Relaxed point defects in PtAsSb (P213)

Each is one defect in a periodic cell, named by the atoms that it adds and removes. Nearby atoms may have rearranged, and its site needn't be the most stable one. Unless it was free, the lattice is the bulk crystal's, which may come from another functional.

One Pt vacancy (As16Pt15Sb16, charge -2), relaxed in r2SCAN+rVV10:
47
Lattice="6.2376 -6.2376 -6.2376 6.2376 6.2376 -6.2376 6.2376 -6.2376 6.2376" pbc="T T T"
Sb 13.212 -0.741 -10.314
Sb 10.106 -2.366 -8.588
As 11.74 0.709 -8.623
As 7.122 3.936 -7.054
As 13.223 -2.364 -7.032
Sb 8.596 0.739 -6.978
Sb 14.876 -5.517 -6.947
Pt 12.424 -0.069 -6.3
Pt 9.268 -3.089 -6.185
Pt 9.332 3.137 -6.179
As 10.098 -6.974 -5.497
Sb 11.706 -3.864 -5.5
As 10.128 -0.751 -5.452
As 16.482 -6.954 -5.368
Sb 13.229 -6.977 -3.888
As 8.593 -3.87 -3.886
As 14.833 -3.859 -3.887
Sb 6.975 -0.76 -3.877
As 8.59 2.364 -3.883
Pt 9.405 -6.175 -3.171
Pt 3.182 0.063 -3.177
Pt 9.403 0.075 -3.167
Pt 15.615 -6.166 -3.15
Pt 6.292 -3.197 -3.085
Pt 12.55 -3.187 -3.07
Pt 6.289 3.065 -3.071
Sb 10.1 -8.6 -2.372
As 11.723 -5.475 -2.361
Sb 3.887 -2.38 -2.372
Sb 10.122 -2.354 -2.358
As 5.453 0.748 -2.347
Sb 8.608 -5.506 -0.765
As 7.008 -2.37 -0.778
Sb 2.155 0.65 -0.8
As 13.189 -8.67 -0.736
Pt 12.426 -6.293 -0.052
Pt 6.177 -0.063 -0.062
Pt 9.295 -9.281 0.053
Pt 9.304 -3.045 0.063
Sb 11.649 -10.315 0.731
Sb 5.511 -3.882 0.748
Sb 11.762 -3.8 0.71
As 10.132 -7.004 0.757
Sb 6.958 -6.95 2.388
As 8.611 -3.855 2.355
Pt 6.305 -3.165 3.152
As 5.51 -5.394 3.978

One Pt vacancy (As16Pt15Sb16, charge -4), relaxed in r2SCAN+rVV10:
47
Lattice="6.2376 -6.2376 -6.2376 6.2376 6.2376 -6.2376 6.2376 -6.2376 6.2376" pbc="T T T"
Sb 13.196 -0.797 -10.292
Sb 10.104 -2.363 -8.593
As 11.755 0.71 -8.637
As 13.228 -2.353 -7.014
Sb 8.607 0.755 -6.973
As 7.083 3.99 -7.013
Pt 12.434 -0.06 -6.295
Pt 9.311 -3.069 -6.182
Pt 9.326 3.148 -6.18
Sb 11.727 -3.876 -5.505
As 10.122 -0.75 -5.48
Sb 5.54 2.423 -5.534
As 16.45 -7.002 -5.386
Sb 13.222 -6.979 -3.887
As 8.597 -3.892 -3.885
As 14.843 -3.871 -3.876
Sb 6.963 -0.775 -3.87
As 8.606 2.355 -3.872
Sb 13.176 -0.71 -3.825
Pt 9.394 -6.178 -3.168
Pt 15.611 -6.177 -3.155
Pt 9.403 0.066 -3.189
Pt 6.276 -3.19 -3.094
Pt 12.538 -3.185 -3.066
Pt 6.285 3.05 -3.057
Sb 10.098 -8.59 -2.376
As 11.725 -5.468 -2.368
Sb 3.869 -2.369 -2.378
Sb 10.099 -2.36 -2.365
As 5.46 0.742 -2.349
As 7.002 -2.351 -0.771
Sb 2.183 0.759 -0.773
As 13.186 -8.658 -0.725
Sb 8.62 -5.499 -0.748
Sb 8.661 0.714 -0.715
Pt 12.428 -6.297 -0.059
Pt 6.19 -0.054 -0.065
Pt 9.321 -9.297 0.049
Pt 9.305 -3.057 0.069
Sb 11.701 -10.353 0.715
Sb 5.515 -3.875 0.737
As 3.836 -0.717 0.717
As 10.132 -7.02 0.752
As 8.616 -3.876 2.367
Pt 9.41 -6.177 3.063
Pt 6.297 -3.157 3.137
As 5.46 -5.392 3.957

One interstitial Pt atom (As16Pt17Sb16, charge +2), loosely relaxed in r2SCAN+rVV10:
49
Lattice="6.2376 -6.2376 -6.2376 6.2376 6.2376 -6.2376 6.2376 -6.2376 6.2376" pbc="T T T"
Sb 13.213 -0.75 -10.072
Pt 12.553 -3.185 -9.274
Sb 10.127 -2.391 -8.562
As 11.689 0.739 -8.563
Sb 8.324 1.305 -7.385
Sb 14.828 -5.475 -6.991
As 13.278 -2.373 -6.99
As 6.981 3.934 -6.939
Pt 8.277 -0.931 -6.423
Pt 12.441 -0.075 -6.277
Pt 9.419 -3.27 -6.124
As 16.322 -6.996 -5.477
As 10.158 -6.973 -5.424
Sb 5.424 -3.933 -5.404
Sb 11.825 -3.905 -5.43
As 10.306 -0.833 -5.315
As 14.863 -3.83 -3.914
Sb 6.974 -0.758 -3.914
As 8.609 2.349 -3.891
Sb 13.219 -7.031 -3.845
As 8.602 -3.914 -3.846
Pt 9.396 -6.183 -3.166
Pt 15.652 -6.176 -3.207
Pt 6.295 -3.188 -3.058
Pt 9.422 0.043 -3.144
Pt 3.165 0.079 -3.141
Pt 12.568 -3.201 -3.008
Sb 10.12 -8.621 -2.378
Sb 3.907 -2.316 -2.362
As 11.656 -5.493 -2.348
Sb 10.109 -2.39 -2.346
As 5.482 0.747 -2.331
As 11.699 0.707 -2.331
As 13.278 -9.053 -0.841
Sb 8.579 -5.452 -0.764
As 6.976 -2.36 -0.763
Sb 2.361 0.652 -0.727
Pt 9.326 -9.265 0.049
Pt 12.154 -6.126 0.017
Pt 6.203 -0.064 -0.027
Pt 12.386 -0.067 -0.017
Pt 9.253 -3.029 0.065
Pt 3.098 -2.947 0.097
Sb 5.464 -3.882 0.731
As 10.028 -6.93 0.811
Sb 11.637 -3.741 0.826
Sb 7.01 -6.999 2.404
As 8.602 -3.872 2.361
Pt 6.29 -3.266 3.135

One interstitial Pt atom (As16Pt17Sb16, charge -2), loosely relaxed in r2SCAN+rVV10:
49
Lattice="6.2376 -6.2376 -6.2376 6.2376 6.2376 -6.2376 6.2376 -6.2376 6.2376" pbc="T T T"
Sb 10.177 -2.339 -8.787
As 11.731 0.729 -8.542
Sb 8.659 -5.41 -6.998
As 13.203 -2.354 -7.032
Sb 8.65 0.764 -7.018
As 7.02 3.861 -7.02
Pt 9.524 -2.935 -6.439
Pt 12.443 -0.07 -6.286
Pt 15.478 -3.016 -6.243
As 10.12 -6.982 -5.484
Sb 11.725 -3.878 -5.505
As 10.165 -0.747 -5.525
Pt 7.233 -3.646 -5.394
Sb 7.015 -7.014 -3.878
Sb 13.227 -6.976 -3.903
As 14.726 -3.854 -3.903
Sb 7.001 -0.87 -3.931
Sb 13.216 -0.744 -3.858
As 8.62 2.337 -3.915
As 8.635 -4.014 -3.58
Pt 15.65 -6.181 -3.227
Pt 9.405 0.044 -3.228
Pt 9.454 -6.263 -3.124
Pt 12.497 -3.167 -3.052
Pt 6.326 3.039 -3.124
Pt 6.259 -3.187 -2.862
Sb 10.132 -8.665 -2.381
As 11.733 -5.475 -2.368
Sb 3.823 -2.349 -2.389
As 5.521 0.728 -2.409
Sb 10.132 -2.307 -2.342
As 13.333 -8.449 -0.978
Sb 8.586 0.756 -0.816
Sb 8.644 -5.53 -0.708
As 7.01 -2.351 -0.695
Pt 12.455 -6.276 -0.104
Pt 6.197 -0.055 -0.08
Pt 12.472 -0.13 -0.102
Pt 9.315 -3.082 0.039
Pt 3.071 -3.036 0.034
Sb 5.481 -3.882 0.74
Sb 11.747 -3.895 0.718
As 10.116 -0.807 0.699
As 10.163 -7.044 0.752
Sb 11.143 -10.56 1.12
As 8.608 -3.89 2.31
Pt 9.412 -6.171 3.038
Pt 6.311 -3.174 3.114
As 5.488 -5.448 3.883

One interstitial Sb atom (As16Pt16Sb17, charge +1), loosely relaxed in r2SCAN+rVV10:
49
Lattice="6.2376 -6.2376 -6.2376 6.2376 6.2376 -6.2376 6.2376 -6.2376 6.2376" pbc="T T T"
Sb 13.301 -0.836 -10.125
Pt 9.452 -0.021 -9.441
Sb 10.16 -2.403 -8.663
As 11.771 0.648 -8.626
As 13.294 -2.437 -6.994
Sb 8.724 0.696 -7.02
As 7.021 3.8 -6.966
Pt 9.37 -3.13 -6.256
Pt 12.57 -0.114 -6.348
Pt 15.574 -3.184 -6.205
Pt 9.322 3.092 -6.124
As 10.341 -0.813 -5.574
Sb 5.511 -3.98 -5.489
Sb 5.541 2.28 -5.466
Sb 11.772 -3.93 -5.427
As 8.013 -1.167 -4.614
As 14.843 -4.009 -3.924
Sb 13.23 -0.818 -3.891
As 8.639 2.283 -3.858
Sb 13.274 -7.067 -3.844
Sb 8.593 -3.94 -3.849
Sb 5.787 -0.728 -3.578
Pt 9.557 0.067 -3.205
Pt 9.476 -6.305 -3.149
Pt 6.374 3.034 -3.071
Pt 6.14 -3.276 -2.999
Pt 12.588 -3.235 -3.041
Sb 10.167 -8.715 -2.376
As 11.774 -5.532 -2.349
Sb 3.698 -2.511 -2.31
Sb 10.228 -2.33 -2.307
As 5.275 1.11 -1.933
As 13.251 -8.708 -0.823
Sb 8.702 -5.499 -0.779
As 7.026 -2.41 -0.764
Sb 8.627 0.662 -0.813
Sb 2.408 0.685 -0.749
Pt 12.531 -6.372 -0.095
Pt 6.232 -0.15 0.006
Pt 12.489 -0.135 -0.045
Pt 9.368 -3.109 0.062
As 10.099 -7.145 0.68
Sb 5.559 -3.945 0.743
As 10.153 -0.815 0.731
As 3.922 -0.851 0.775
As 8.648 -3.943 2.355
Pt 9.36 -6.283 3.055
Pt 6.357 -3.25 3.15
As 5.578 -5.51 3.891

One interstitial Sb atom (As16Pt16Sb17, charge +3), loosely relaxed in r2SCAN+rVV10:
49
Lattice="6.2376 -6.2376 -6.2376 6.2376 6.2376 -6.2376 6.2376 -6.2376 6.2376" pbc="T T T"
Sb 13.186 -0.832 -10.149
Sb 10.115 -2.395 -8.684
As 11.677 0.691 -8.653
As 13.223 -2.393 -7.054
Sb 14.801 -5.448 -6.997
Sb 8.613 0.687 -7.018
As 7.148 3.76 -6.994
Pt 12.411 -0.127 -6.36
Pt 9.3 -3.077 -6.309
Pt 15.542 -3.078 -6.229
Pt 9.359 3.094 -6.176
As 16.27 -7 -5.461
Sb 11.718 -3.874 -5.538
As 10.089 -0.836 -5.504
Sb 8.517 -4.091 -4.095
Sb 13.264 -0.829 -3.969
Sb 6.778 -0.726 -3.989
Sb 13.21 -7.011 -3.888
As 14.885 -3.948 -3.936
As 8.583 2.305 -3.896
Pt 9.416 -6.291 -3.191
Pt 15.639 -6.22 -3.196
Pt 6.143 -3.259 -3.154
Pt 9.328 0.032 -3.207
Pt 12.619 -3.286 -3.149
Pt 6.279 3.001 -3.115
Sb 10.107 -8.666 -2.399
As 11.691 -5.508 -2.43
Sb 3.816 -2.398 -2.39
As 8.45 -2.247 -2.363
As 5.433 0.762 -2.366
Sb 10.953 -1.88 -1.835
As 13.227 -8.607 -0.848
Sb 8.592 -5.527 -0.787
Sb 2.354 0.685 -0.825
As 6.823 -2.341 -0.589
Pt 12.384 -6.319 -0.158
Pt 12.382 -0.11 -0.114
Pt 6.148 -0.043 -0.076
Pt 9.251 -3.094 0.075
Sb 11.702 -10.154 0.631
As 10.09 -7.032 0.7
Sb 11.729 -3.928 0.706
As 3.872 -0.818 0.727
Sb 5.432 -4.048 0.787
As 8.598 -3.922 2.334
Pt 9.394 -6.219 3.001
Pt 6.29 -3.205 3.116
As 5.501 -5.467 3.758

One interstitial As atom (As17Pt16Sb16, charge +1), loosely relaxed in r2SCAN+rVV10:
49
Lattice="6.2376 -6.2376 -6.2376 6.2376 6.2376 -6.2376 6.2376 -6.2376 6.2376" pbc="T T T"
Sb 13.202 -0.781 -10.147
Sb 10.132 -2.324 -8.694
As 11.677 0.744 -8.623
As 13.219 -2.368 -7.027
Sb 8.612 0.763 -7.011
Pt 9.341 -3.012 -6.322
Pt 12.401 -0.079 -6.322
Pt 15.533 -3.067 -6.227
As 16.341 -6.965 -5.467
Sb 11.702 -3.849 -5.505
As 10.104 -0.772 -5.501
Sb 5.515 2.346 -5.497
As 8.322 -4.361 -4.621
Sb 13.193 -6.971 -3.886
As 14.824 -3.9 -3.94
Sb 6.996 -0.774 -3.891
Sb 13.219 -0.763 -3.907
As 8.587 2.36 -3.917
Pt 9.426 -6.233 -3.164
Pt 15.616 -6.151 -3.212
Pt 9.404 0.108 -3.225
Pt 12.55 -3.19 -3.105
Pt 6.293 3.05 -3.096
Pt 6.2 -3.166 -3.032
Sb 10.099 -8.627 -2.396
As 11.711 -5.468 -2.37
As 8.555 -3.716 -2.429
Sb 3.804 -2.38 -2.407
As 5.491 0.762 -2.401
Sb 10.433 -2.027 -2.124
Sb 2.35 0.736 -0.91
As 13.229 -8.58 -0.801
As 13.251 -2.373 -0.78
Sb 8.585 0.77 -0.78
As 6.932 -2.289 -0.652
Sb 8.617 -5.604 -0.613
Pt 12.438 -6.304 -0.077
Pt 12.393 -0.074 -0.129
Pt 6.15 -0.02 -0.069
Pt 3.071 -3.05 0.051
Pt 9.325 -3.058 0.179
Sb 11.709 -10.13 0.717
Sb 5.462 -3.9 0.742
As 3.845 -0.735 0.688
As 10.222 -7.114 0.793
As 8.598 -3.898 2.38
Pt 9.428 -6.204 2.983
Pt 6.293 -3.161 3.143
As 5.489 -5.429 3.821

One interstitial As atom (As17Pt16Sb16, charge +3), relaxed in r2SCAN+rVV10:
49
Lattice="6.2376 -6.2376 -6.2376 6.2376 6.2376 -6.2376 6.2376 -6.2376 6.2376" pbc="T T T"
Sb 13.267 -0.82 -10.098
Pt 9.449 0.068 -9.444
Sb 10.126 -2.365 -8.702
As 13.188 -2.325 -7.034
Sb 8.653 0.779 -7.009
As 7.013 3.889 -6.988
Pt 9.408 -3.003 -6.263
Pt 12.438 -0.055 -6.278
Pt 15.446 -3.007 -6.231
As 7.09 -3.898 -5.581
Sb 11.755 -3.865 -5.497
As 10.161 -0.733 -5.509
Sb 13.248 -6.96 -3.906
Sb 7.013 -0.759 -3.893
As 8.625 2.36 -3.899
As 14.684 -3.803 -3.844
As 8.727 -3.934 -3.719
Pt 9.443 -6.232 -3.174
Pt 9.427 0.084 -3.214
Pt 6.296 3.034 -3.091
Pt 6.345 -3.186 -3.023
Pt 12.472 -3.137 -3.033
Sb 10.13 -8.631 -2.366
As 11.725 -5.469 -2.37
Sb 3.871 -2.356 -2.378
As 5.51 0.747 -2.399
As 5.56 -5.516 -2.31
Sb 10.147 -2.254 -2.326
As 13.342 -8.397 -0.976
As 6.998 -2.359 -0.754
Sb 2.572 0.69 -0.848
Sb 8.573 0.776 -0.819
Sb 8.635 -5.523 -0.742
Pt 12.452 -6.288 -0.078
Pt 6.198 -0.061 -0.089
Pt 12.516 -0.051 -0.07
Pt 9.309 -3.091 0.015
Pt 3.087 -3.047 0.038
As 10.16 -7.034 0.712
Sb 5.496 -3.875 0.744
Sb 11.736 -3.892 0.732
As 10.104 -0.829 0.659
As 3.923 -0.801 0.777
Sb 10.882 -10.661 1.324
As 8.606 -3.911 2.301
Sb 6.988 -6.966 2.372
Pt 9.458 -6.203 2.984
Pt 6.323 -3.168 3.139
As 5.507 -5.435 3.881

One interstitial As atom (As17Pt16Sb16, charge -1), loosely relaxed in r2SCAN+rVV10:
49
Lattice="6.2376 -6.2376 -6.2376 6.2376 6.2376 -6.2376 6.2376 -6.2376 6.2376" pbc="T T T"
Sb 13.228 -0.756 -10.076
Pt 12.523 -3.162 -9.293
Sb 10.109 -2.34 -8.716
Sb 14.821 -5.493 -6.954
Sb 8.519 -5.425 -7.032
As 13.23 -2.339 -6.994
Sb 8.584 0.74 -6.995
As 6.981 3.847 -6.979
Pt 9.3 -2.813 -6.352
Pt 12.444 -0.045 -6.313
Pt 9.27 3.114 -6.162
Pt 15.518 -3.094 -6.148
Sb 11.726 -3.888 -5.452
As 10.163 -0.664 -5.47
Sb 5.467 2.351 -5.466
Sb 5.459 -3.891 -5.432
As 9.378 -4.782 -4.603
As 14.784 -3.909 -3.87
As 8.377 -2.889 -3.898
Sb 13.216 -0.782 -3.888
As 8.573 2.355 -3.865
Sb 13.194 -7.025 -3.841
Sb 6.863 -0.592 -3.823
Pt 15.623 -6.178 -3.185
Pt 9.399 0.143 -3.14
Pt 9.471 -6.48 -3.048
Pt 12.508 -3.203 -3.043
Pt 6.142 -3.085 -2.987
As 5.47 -5.456 -2.367
As 11.731 0.734 -2.352
Sb 10.143 -8.775 -2.288
As 11.697 -5.528 -2.3
Sb 3.742 -2.358 -2.348
As 5.374 0.844 -2.264
Sb 10.219 -2.215 -2.21
As 13.162 -8.576 -0.771
Sb 8.627 -5.514 -0.774
As 6.97 -2.357 -0.735
Pt 12.393 -6.303 -0.046
Pt 6.184 -0.087 -0.034
Pt 12.418 -0.081 -0.046
Pt 9.283 -3.087 0.064
Sb 5.487 -3.897 0.748
As 3.904 -0.907 0.667
As 10.101 -7.03 0.771
As 10.109 -0.781 0.772
As 8.585 -3.91 2.343
Pt 9.374 -6.183 3.05
Pt 6.284 -3.237 3.177

Pt in place of one As atom (As15Pt17Sb16, charge -3), relaxed in r2SCAN+rVV10:
48
Lattice="6.2376 -6.2376 -6.2376 6.2376 6.2376 -6.2376 6.2376 -6.2376 6.2376" pbc="T T T"
Sb 10.158 -2.343 -8.659
As 11.711 0.749 -8.608
Sb 8.608 -5.46 -6.953
As 13.222 -2.372 -7.008
Sb 8.611 0.748 -6.989
Pt 9.352 -3.033 -6.283
Pt 12.423 -0.047 -6.32
Pt 15.534 -3.086 -6.174
Pt 9.267 3.178 -6.163
Sb 5.498 -3.879 -5.479
Sb 11.696 -3.898 -5.505
As 10.137 -0.767 -5.497
Sb 7.049 -6.951 -3.883
Sb 13.239 -7.012 -3.889
Pt 8.446 -3.968 -3.93
As 14.808 -3.857 -3.878
Sb 6.989 -0.844 -3.894
Sb 13.217 -0.771 -3.893
As 8.592 2.334 -3.874
Pt 15.651 -6.163 -3.196
Pt 9.396 0.04 -3.184
Pt 9.499 -6.279 -3.134
Pt 12.491 -3.205 -3.075
Pt 6.318 3.056 -3.096
Pt 6.113 -3.165 -3.01
Sb 9.981 -2.48 -2.5
As 11.731 -5.518 -2.353
As 5.475 0.726 -2.385
As 11.685 0.726 -2.375
Sb 10.127 -8.669 -2.336
Sb 3.782 -2.309 -2.331
As 13.22 -8.607 -0.782
Sb 8.614 -5.469 -0.799
As 6.956 -2.372 -0.779
As 13.192 -2.365 -0.775
Sb 8.598 0.743 -0.773
Pt 12.424 -6.315 -0.064
Pt 6.179 -0.085 -0.077
Pt 12.422 -0.049 -0.069
Pt 9.301 -3.065 0.039
Sb 5.472 -3.874 0.747
Sb 11.721 -3.891 0.739
As 10.117 -0.756 0.738
As 10.09 -6.985 0.773
As 3.878 -0.772 0.768
As 8.602 -3.842 2.351
Pt 9.358 -6.142 3.067
Pt 6.286 -3.198 3.17

Sb in place of one Pt atom (As16Pt15Sb17, charge +1), loosely relaxed in r2SCAN+rVV10:
48
Lattice="6.2376 -6.2376 -6.2376 6.2376 6.2376 -6.2376 6.2376 -6.2376 6.2376" pbc="T T T"
Sb 13.272 -0.82 -9.949
Sb 10.102 -2.358 -8.608
Sb 8.772 -5.417 -7.05
As 7.067 3.73 -7.059
Sb 14.835 -5.461 -7.01
As 7.003 -2.367 -6.991
As 13.217 -2.35 -6.991
Sb 8.626 0.745 -6.973
Pt 12.428 -0.063 -6.297
Pt 9.336 -3.035 -6.173
Sb 11.735 -3.883 -5.494
As 10.128 -0.761 -5.489
As 16.171 -7.047 -5.426
Sb 13.22 -6.988 -3.887
As 8.6 -3.883 -3.888
As 14.833 -3.874 -3.884
Sb 13.239 -0.78 -3.887
Sb 6.976 -0.747 -3.874
As 8.602 2.35 -3.879
Pt 9.43 -6.171 -3.159
Pt 15.636 -6.159 -3.163
Pt 9.388 0.056 -3.208
Pt 12.525 -3.218 -3.082
Pt 6.298 -3.148 -3.048
Pt 6.274 3.027 -3.036
Sb 10.113 -8.595 -2.377
As 5.483 -5.465 -2.357
As 11.724 -5.492 -2.369
Sb 3.868 -2.366 -2.368
Sb 10.092 -2.375 -2.385
As 5.48 0.744 -2.354
Sb 8.605 -5.478 -0.754
As 6.993 -2.35 -0.764
Pt 12.427 -6.296 -0.064
Pt 6.19 -0.063 -0.066
Sb 12.4 -0.089 -0.084
Pt 9.282 -9.262 0.045
Pt 9.279 -3.071 0.04
Pt 3.097 -3.082 0.065
As 10.11 -6.98 0.733
Sb 5.516 -3.883 0.739
Sb 11.666 -9.982 0.807
Sb 11.72 -3.871 0.752
As 3.885 -0.762 0.761
As 8.607 -3.884 2.348
Pt 9.435 -6.188 3.026
Pt 6.311 -3.165 3.156
As 5.434 -5.426 3.691

As in place of one Pt atom (As17Pt15Sb16, charge +1), relaxed in r2SCAN+rVV10:
48
Lattice="6.2376 -6.2376 -6.2376 6.2376 6.2376 -6.2376 6.2376 -6.2376 6.2376" pbc="T T T"
Sb 13.258 -0.811 -10.018
Pt 9.412 0.079 -9.408
Sb 10.103 -2.365 -8.604
As 7.06 3.811 -7.054
Sb 14.85 -5.472 -6.999
Sb 8.706 -5.432 -7.038
As 6.992 -2.382 -6.982
As 13.217 -2.353 -6.999
Sb 8.624 0.753 -6.978
Pt 12.429 -0.066 -6.301
Pt 9.321 -3.043 -6.172
Sb 11.726 -3.884 -5.498
As 10.124 -0.759 -5.489
Sb 13.228 -6.991 -3.89
As 8.599 -3.88 -3.885
As 14.827 -3.874 -3.882
Sb 13.226 -0.771 -3.877
Sb 6.976 -0.747 -3.873
As 8.604 2.352 -3.88
Pt 9.422 -6.173 -3.172
Pt 9.397 0.06 -3.199
Pt 6.297 -3.158 -3.056
Pt 12.521 -3.21 -3.078
Pt 6.273 3.036 -3.049
Sb 10.108 -8.595 -2.375
As 5.494 -5.478 -2.364
As 11.726 -5.493 -2.371
Sb 3.87 -2.368 -2.369
Sb 10.093 -2.371 -2.38
As 5.473 0.746 -2.355
Sb 8.609 -5.483 -0.757
As 6.995 -2.351 -0.764
Pt 12.425 -6.297 -0.064
Pt 6.192 -0.062 -0.069
As 12.412 -0.073 -0.068
Pt 9.287 -9.269 0.049
Pt 9.288 -3.066 0.043
Pt 3.091 -3.075 0.064
As 10.111 -6.985 0.74
Sb 5.514 -3.889 0.742
Sb 11.733 -3.851 0.734
Sb 11.668 -10.054 0.795
As 3.88 -0.754 0.751
As 10.004 -0.799 0.799
As 8.605 -3.883 2.349
Pt 9.423 -6.188 3.037
Pt 6.309 -3.173 3.163
As 5.45 -5.437 3.762

Pt in place of one As atom (As35Pt37Sb36, charge +1), relaxed in r2SCAN+rVV10:
108
Lattice="0 -6.2376 -12.4752 -12.4752 0 6.2376 -6.2376 12.4752 0" pbc="T T T"
As -3.876 -3.888 -10.118
Sb -5.486 -0.741 -10.111
As -3.879 2.359 -10.119
Sb -5.464 5.519 -10.095
Pt -3.063 0.061 -9.411
Pt -9.305 6.289 -9.409
Pt -6.17 -3.178 -9.304
Pt -6.174 3.077 -9.302
Sb -8.59 -2.348 -8.656
As -6.99 -5.489 -8.594
Sb -2.425 -2.358 -8.576
As -6.991 0.765 -8.598
Sb -8.6 3.872 -8.613
As -7.015 6.99 -8.579
Sb -10.089 -5.466 -6.974
As -11.715 -2.351 -7.016
As -5.487 -2.366 -6.989
Sb -10.106 0.765 -6.993
Sb -3.862 0.758 -6.98
As -11.712 3.875 -7.002
As -5.476 3.881 -6.992
Sb -10.107 6.989 -6.981
Pt -9.385 -3.002 -6.255
Pt -12.533 -0.059 -6.299
Pt -6.287 -0.052 -6.3
Pt -12.533 6.173 -6.298
Pt -6.298 6.179 -6.292
Pt -3.186 -3.066 -6.155
Pt -15.642 3.171 -6.183
Pt -9.408 3.18 -6.185
Pt -3.168 3.179 -6.176
Sb -13.191 -3.858 -5.466
Sb -7.007 -3.881 -5.485
As -14.837 -0.759 -5.482
As -2.367 -0.759 -5.472
As -8.585 -0.742 -5.512
Sb -13.216 2.363 -5.493
Sb -6.983 2.37 -5.49
As -14.828 5.46 -5.491
As -8.603 5.476 -5.48
Sb -7 8.6 -5.463
Pt -10.148 -3.907 -3.909
Sb -11.72 -0.769 -3.882
Sb -5.484 -0.757 -3.872
As -10.098 2.357 -3.874
As -3.87 2.358 -3.871
Sb -11.708 5.478 -3.879
Sb -5.488 5.484 -3.874
As -10.119 8.6 -3.859
Pt -9.305 0.043 -3.185
Pt -3.06 0.058 -3.17
Pt -9.294 6.293 -3.173
Pt -12.397 3.049 -3.067
Pt -6.174 3.054 -3.063
Pt -15.472 6.222 -3.149
Pt -12.433 9.285 -3.069
Pt -6.176 9.301 -3.051
Pt -12.498 -3.149 -2.993
Sb -8.675 -2.435 -2.442
As -13.222 0.742 -2.357
As -6.999 0.736 -2.359
Sb -14.812 3.819 -2.362
Sb -8.589 3.869 -2.369
As -6.988 6.986 -2.353
Sb -8.601 10.111 -2.363
As -13.211 6.954 -2.345
Sb -10.102 0.756 -0.758
As -11.708 3.876 -0.759
As -5.469 3.873 -0.758
Sb -16.346 6.991 -0.765
Sb -3.864 6.99 -0.753
As -11.733 10.11 -0.769
As -5.475 10.118 -0.75
As -11.759 -2.348 -0.731
Sb -3.864 0.754 -0.746
Sb -10.102 6.992 -0.748
Pt -6.298 -0.062 -0.061
Pt -12.53 6.176 -0.052
Pt -6.291 6.182 -0.056
Pt -12.538 -0.052 -0.048
Pt -15.666 9.409 0.042
Pt -6.282 12.427 -0.044
Pt -9.403 3.177 0.056
Pt -3.161 3.175 0.062
Pt -9.416 9.414 0.056
As -8.607 -0.768 0.743
Sb -6.98 2.365 0.746
Sb -13.235 8.606 0.744
Sb -13.216 2.373 0.751
As -14.843 5.481 0.752
As -8.599 5.481 0.754
Sb -6.99 8.612 0.751
As -8.597 11.717 0.757
Sb -11.726 -0.746 2.372
As -10.113 2.356 2.36
Sb -11.727 5.496 2.365
As -16.351 8.595 2.37
As -10.119 8.604 2.36
Sb -11.727 11.727 2.359
Pt -9.302 0.054 3.06
Pt -15.538 6.287 3.059
Pt -9.301 6.307 3.056
Pt -12.413 3.062 3.171
Pt -12.418 9.298 3.169
As -13.226 0.755 3.891
Sb -14.833 3.867 3.868
As -13.236 6.991 3.878
Sb -14.839 10.11 3.865
